Relaxed structures: Fm-3m NdSe(100) on Cmcm HfSi2(010)

4 cells of NdSe(100) on 5 of HfSi2(010), with [01-1] along [10-2]; the film is strained by −3.1% and −3.4% in the plane and +0.8% along its normal. The learned potential PET-MAD placed the film on the substrate, for up to three pairs of terminations. DFT then relaxed up to 6 Å on each side of the interface, with the rest of the substrate held and the rest of the film rigid, and the same atoms of each slab alone.

The interface (20 Hf, 16 Nd, 16 Se and 40 Si atoms), relaxed in r2SCAN+rVV10:
92
Lattice="-7.2765 3.6495 0 -3.6382 -7.299 0 0 0 38.4" pbc="T T F"
Hf -8.189 -3.652 6.644
Hf -4.551 -3.652 6.644
Hf -8.189 -0.002 6.644
Hf -4.551 -0.002 6.644
Hf -0.913 -0.002 6.644
Si -6.37 -5.476 6.85
Si -2.732 -5.476 6.85
Si -6.37 -1.827 6.85
Si -2.732 -1.827 6.85
Si -6.37 1.823 6.85
Si -4.549 -5.478 8.637
Si -8.187 -1.828 8.637
Si -4.549 -1.828 8.637
Si -0.91 -1.828 8.637
Si -4.549 1.821 8.637
Hf -10.005 -3.652 9.48
Hf -6.367 -3.652 9.48
Hf -2.729 -3.652 9.48
Hf -6.367 -0.003 9.48
Hf -2.729 -0.003 9.48
Si -6.367 -5.474 11.553
Si -2.729 -5.474 11.553
Si -8.186 -3.649 11.554
Si -4.548 -3.65 11.554
Si -6.367 -1.825 11.553
Si -2.729 -1.825 11.553
Si -8.186 0 11.554
Si -4.548 0 11.554
Si -0.91 0 11.554
Si -6.367 1.825 11.553
Hf -4.548 -5.474 13.654
Hf -8.186 -1.825 13.654
Hf -4.548 -1.825 13.654
Hf -0.91 -1.825 13.654
Hf -4.548 1.825 13.654
Si -10.005 -3.652 14.428
Si -2.732 -3.651 14.425
Si -6.364 -3.648 14.425
Si -6.367 0.003 14.427
Si -2.728 0 14.424
Si -8.184 -3.643 15.975
Si -4.548 -3.649 15.993
Si -8.188 -0.006 15.974
Si -4.543 0 15.975
Si -0.914 0.001 15.976
Hf -6.375 -5.462 16.721
Hf -2.746 -5.483 16.725
Hf -6.35 -1.815 16.722
Hf -2.721 -1.836 16.719
Hf -6.367 1.825 16.758
Si -8.186 -1.825 18.74
Si -2.73 -0.002 18.733
Si -4.594 -5.498 18.923
Si -2.7 -3.683 18.919
Si -9.991 -3.638 18.925
Si -6.391 -3.611 18.919
Si -4.504 -1.8 18.915
Si -0.921 -1.812 18.927
Si -6.382 -0.012 18.93
Si -4.534 1.813 18.927
Nd -4.534 -3.64 21.42
Nd -6.351 1.834 21.488
Nd -8.163 -1.809 21.586
Nd -2.703 0.015 21.575
Se -3.611 -6.369 22.438
Se -7.255 -4.554 22.437
Se -1.809 -2.72 22.438
Se -5.438 -0.904 22.437
Se -4.527 -3.637 25.214
Se -8.165 -1.811 25.202
Se -2.708 0.013 25.204
Se -6.347 1.838 25.193
Nd -3.616 -6.372 25.392
Nd -7.255 -4.55 25.391
Nd -1.8 -2.723 25.392
Nd -5.437 -0.901 25.392
Se -3.617 -6.374 28.278
Se -7.255 -4.549 28.278
Nd -4.527 -3.637 28.322
Se -1.798 -2.724 28.278
Nd -8.165 -1.812 28.322
Se -5.436 -0.899 28.278
Nd -2.708 0.013 28.322
Nd -6.346 1.838 28.322
Nd -3.618 -6.369 31.21
Nd -7.256 -4.544 31.21
Nd -1.798 -2.72 31.21
Nd -5.437 -0.895 31.21
Se -4.526 -3.632 31.603
Se -8.165 -1.807 31.603
Se -2.707 0.017 31.603
Se -6.345 1.842 31.603

The strained slab of Fm-3m NdSe(100) alone (16 Nd and 16 Se atoms), relaxed in r2SCAN+rVV10:
32
Lattice="-7.2765 3.6495 0 -3.6382 -7.299 0 0 0 23.04" pbc="T T F"
Se -3.617 -6.374 6.823
Se -7.255 -4.549 6.822
Se -1.798 -2.725 6.823
Se -5.436 -0.9 6.822
Nd -4.527 -3.637 7.337
Nd -8.165 -1.812 7.337
Nd -2.708 0.013 7.337
Nd -6.346 1.837 7.337
Nd -3.617 -6.376 9.975
Nd -7.255 -4.551 9.974
Nd -1.798 -2.727 9.975
Nd -5.436 -0.902 9.974
Se -4.526 -3.639 10.174
Se -8.165 -1.814 10.174
Se -2.708 0.01 10.174
Se -6.345 1.835 10.174
Se -3.615 -6.379 13.021
Se -7.254 -4.554 13.021
Se -1.796 -2.729 13.021
Se -5.434 -0.905 13.021
Nd -4.526 -3.642 13.065
Nd -8.164 -1.817 13.065
Nd -2.707 0.007 13.065
Nd -6.345 1.832 13.065
Nd -3.616 -6.375 15.953
Nd -7.255 -4.55 15.953
Nd -1.797 -2.725 15.953
Nd -5.435 -0.9 15.953
Se -4.525 -3.637 16.346
Se -8.163 -1.813 16.346
Se -2.706 0.012 16.346
Se -6.344 1.837 16.346

The interface (20 Hf, 16 Nd, 16 Se and 40 Si atoms), relaxed in r2SCAN+rVV10:
92
Lattice="-7.2765 3.6495 0 -3.6382 -7.299 0 0 0 40.32" pbc="T T F"
Si -4.549 -5.474 7.294
Si -8.187 -1.825 7.294
Si -4.549 -1.825 7.294
Si -0.911 -1.825 7.294
Si -4.549 1.825 7.294
Hf -10.008 -3.65 7.997
Hf -6.369 -3.65 7.997
Hf -2.731 -3.65 7.997
Hf -6.369 0 7.997
Hf -2.731 0 7.997
Si -6.368 -5.472 10.065
Si -2.73 -5.472 10.065
Si -8.19 -3.647 10.07
Si -4.551 -3.647 10.07
Si -6.368 -1.822 10.065
Si -2.73 -1.822 10.065
Si -8.19 0.003 10.07
Si -4.551 0.003 10.07
Si -0.913 0.003 10.07
Si -6.368 1.827 10.065
Hf -4.548 -5.474 12.18
Hf -8.186 -1.825 12.18
Hf -4.548 -1.825 12.18
Hf -0.91 -1.825 12.18
Hf -4.548 1.825 12.18
Si -10.005 -3.649 12.938
Si -6.367 -3.649 12.938
Si -2.729 -3.65 12.938
Si -6.367 0 12.938
Si -2.729 0 12.938
Si -8.186 -3.649 14.491
Si -4.548 -3.65 14.491
Si -8.186 0 14.491
Si -4.548 0 14.491
Si -0.91 0 14.491
Hf -6.367 -5.474 15.249
Hf -2.729 -5.474 15.249
Hf -6.367 -1.825 15.249
Hf -2.729 -1.825 15.249
Hf -6.367 1.825 15.249
Si -4.556 -5.469 17.372
Si -9.997 -3.66 17.371
Si -6.368 -3.65 17.386
Si -2.726 -3.638 17.373
Si -8.181 -1.824 17.377
Si -4.548 -1.822 17.367
Si -6.379 0.001 17.377
Si -2.727 -0.002 17.366
Si -8.188 1.819 17.384
Si -4.543 1.834 17.377
Hf -4.54 0.013 19.411
Hf -8.162 -3.692 19.492
Hf -4.559 -3.619 19.455
Hf -8.165 0.016 19.493
Hf -0.93 -0.024 19.454
Si -9.982 -1.839 19.6
Si -2.786 -1.793 20.434
Si -6.321 -5.469 20.51
Si -6.304 -1.786 20.483
Si -6.416 1.836 20.51
Nd -3.118 -5.341 22.484
Nd -4.901 0.136 22.713
Nd -6.614 -3.496 22.86
Nd -1.143 -1.688 22.869
Se -9.362 -4.327 23.591
Se -3.923 -2.634 23.6
Se -7.678 -0.775 23.572
Se -2.1 1.029 23.606
Se -6.675 -3.484 26.341
Se -1.216 -1.658 26.34
Se -4.869 0.162 26.283
Se -3.051 -5.314 26.374
Nd -9.401 -4.392 26.548
Nd -3.947 -2.574 26.546
Nd -7.603 -0.75 26.54
Nd -2.139 1.073 26.559
Se -5.77 -6.222 29.424
Se -9.408 -4.397 29.424
Se -3.951 -2.573 29.424
Se -7.589 -0.748 29.424
Nd -3.042 -5.31 29.468
Nd -6.681 -3.485 29.468
Nd -1.223 -1.661 29.468
Nd -4.861 0.164 29.468
Nd -5.771 -6.218 32.356
Nd -9.409 -4.393 32.356
Nd -3.952 -2.568 32.356
Nd -7.59 -0.743 32.356
Se -3.042 -5.305 32.749
Se -6.68 -3.481 32.749
Se -1.222 -1.656 32.749
Se -4.861 0.169 32.749

The interface (20 Hf, 16 Nd, 16 Se and 40 Si atoms), relaxed in r2SCAN+rVV10:
92
Lattice="-7.2765 3.6495 0 -3.6382 -7.299 0 0 0 38.4" pbc="T T F"
Si -6.371 -5.476 6.868
Si -2.732 -5.476 6.868
Si -8.186 -3.646 6.877
Si -4.547 -3.646 6.877
Si -6.371 -1.827 6.868
Si -2.732 -1.827 6.868
Si -8.186 0.003 6.877
Si -4.547 0.003 6.877
Si -0.909 0.003 6.877
Si -6.371 1.823 6.868
Hf -4.549 -5.476 9.023
Hf -8.187 -1.827 9.023
Hf -4.549 -1.827 9.023
Hf -0.911 -1.827 9.023
Hf -4.549 1.823 9.023
Si -10.006 -3.651 9.682
Si -6.367 -3.651 9.682
Si -2.729 -3.651 9.682
Si -6.367 -0.002 9.682
Si -2.729 -0.002 9.682
Si -8.186 -3.649 11.26
Si -4.548 -3.65 11.26
Si -8.186 0 11.26
Si -4.548 0 11.26
Si -0.91 0 11.26
Hf -6.367 -5.474 12.018
Hf -2.729 -5.474 12.018
Hf -6.367 -1.825 12.018
Hf -2.729 -1.825 12.018
Hf -6.367 1.825 12.018
Si -4.548 -5.474 14.12
Si -10.005 -3.649 14.118
Si -6.367 -3.649 14.118
Si -2.729 -3.65 14.118
Si -8.186 -1.825 14.12
Si -4.548 -1.825 14.12
Si -0.91 -1.825 14.12
Si -6.367 0 14.118
Si -2.729 0 14.118
Si -4.548 1.825 14.12
Hf -8.206 -3.659 16.218
Hf -4.527 -3.64 16.218
Hf -8.175 -0.044 16.191
Hf -4.548 0 16.224
Hf -0.92 0.044 16.191
Si -2.729 -5.474 17
Si -6.389 -5.439 17.004
Si -6.345 -1.86 17.004
Si -2.578 -1.825 17.161
Si -6.518 1.826 17.162
Si -4.629 -5.483 18.578
Si -4.519 -1.938 18.585
Si -8.104 -1.816 18.578
Si -4.576 1.938 18.585
Hf -2.659 -3.725 19.095
Hf -10.075 -3.574 19.095
Hf -6.274 0.036 19.122
Hf -2.821 -0.036 19.122
Hf -6.367 -3.65 19.283
Si -0.909 -1.825 19.948
Se -2.729 -5.474 21.431
Se -4.548 0.001 21.462
Nd -3.65 -2.641 21.947
Nd -5.448 2.641 21.948
Nd -5.363 -6.377 21.976
Nd -7.37 -0.922 21.976
Se -6.367 -3.65 22.084
Se -0.91 -1.825 22.533
Se -9.096 -4.557 25
Se -3.638 -2.741 25
Se -7.271 -0.912 25.009
Se -1.825 0.913 25.009
Nd -2.729 -5.474 25.134
Nd -4.548 0 25.13
Nd -6.367 -3.649 25.157
Nd -0.909 -1.824 25.312
Se -2.728 -5.473 28.038
Se -6.366 -3.648 28.038
Se -0.909 -1.824 28.038
Se -4.547 0.001 28.038
Nd -3.639 -2.736 28.082
Nd -7.277 -0.912 28.082
Nd -1.819 0.913 28.082
Nd -5.458 2.738 28.082
Nd -2.729 -5.469 30.97
Nd -6.367 -3.644 30.97
Nd -0.91 -1.819 30.97
Nd -4.548 0.005 30.97
Se -5.457 -6.381 31.363
Se -9.095 -4.556 31.363
Se -3.638 -2.732 31.363
Se -7.276 -0.907 31.363
